Relaxed structures from a DFT study of the aqueous cleavage of the Si-O bond of Si(CH3)3-OSiH3 (a cluster model of a low-k organosilicate) by water (helped by NH4⁺); 3 further explicit waters

They can include metastable forms and fragments. Learned potentials proposed many of the starting structures.

The reactants' complex (3 C, 24 H, 1 N, 5 O and 2 Si atoms, charge +1, singlet), relaxed in B3LYP-D4 in a continuum of water:
35
pbc="F F F"
C -1.619 -1.082 -2.183
Si 0.161 -0.709 -1.788
C 1.245 -0.829 -3.299
C 0.798 -1.787 -0.411
O 0.203 0.89 -1.241
Si 1.258 2.161 -1.298
O -1.837 1.406 0.556
N 1.485 0.31 2.53
O -0.153 2.589 2.379
O -2.512 -1.014 1.686
O -0.379 -1.641 3.275
H -2.006 -0.397 -2.955
H -2.254 -0.988 -1.288
H -1.715 -2.113 -2.561
H 1.236 -1.862 -3.685
H 2.29 -0.566 -3.068
H 0.891 -0.163 -4.103
H 0.8 -2.846 -0.719
H 0.167 -1.692 0.486
H 1.83 -1.51 -0.138
H 2.461 1.867 -0.478
H 1.675 2.423 -2.696
H 0.56 3.346 -0.75
H -2.302 -0.154 1.247
H -2.564 1.895 0.141
H -1.185 1.237 -0.163
H 0.831 -0.466 2.803
H 1.918 0.092 1.627
H 0.942 1.206 2.456
H -0.821 2.271 1.726
H 0.251 3.369 1.969
H -2.621 -1.643 0.957
H -0.099 -2.544 3.061
H 2.22 0.41 3.237
H -1.158 -1.466 2.687

The products' complex (3 C, 24 H, 1 N, 5 O and 2 Si atoms, charge +1, singlet), relaxed in B3LYP-D4 in a continuum of water:
35
pbc="F F F"
C -2.083 -2.101 0.038
Si -0.412 -1.964 0.849
C -0.553 -1.787 2.7
C 0.709 -3.381 0.391
O -0.227 0.537 -2.148
Si -1.794 0.738 -2.646
O 0.242 -0.532 0.234
N -0.59 2.05 1.087
O 2.656 0.338 0.96
O 1.964 2.913 0.284
O 1.686 2.503 -2.368
H -2.629 -2.978 0.423
H -1.988 -2.216 -1.054
H -2.693 -1.205 0.24
H -0.992 -2.693 3.148
H 0.438 -1.628 3.157
H -1.194 -0.93 2.966
H 0.306 -4.334 0.774
H 1.715 -3.243 0.82
H 0.81 -3.469 -0.703
H -2.365 -0.53 -3.164
H -1.759 1.745 -3.731
H -2.643 1.224 -1.528
H 1.178 -0.292 0.491
H -0.048 0.087 -1.274
H 0.304 2.545 0.863
H -0.8 2.133 2.087
H -1.362 2.455 0.546
H -0.462 1.048 0.829
H 3.392 0.035 0.408
H 2.542 1.295 0.741
H 1.91 2.876 -0.708
H 2.456 3.717 0.506
H 1.3 3.236 -2.871
H 0.984 1.808 -2.345
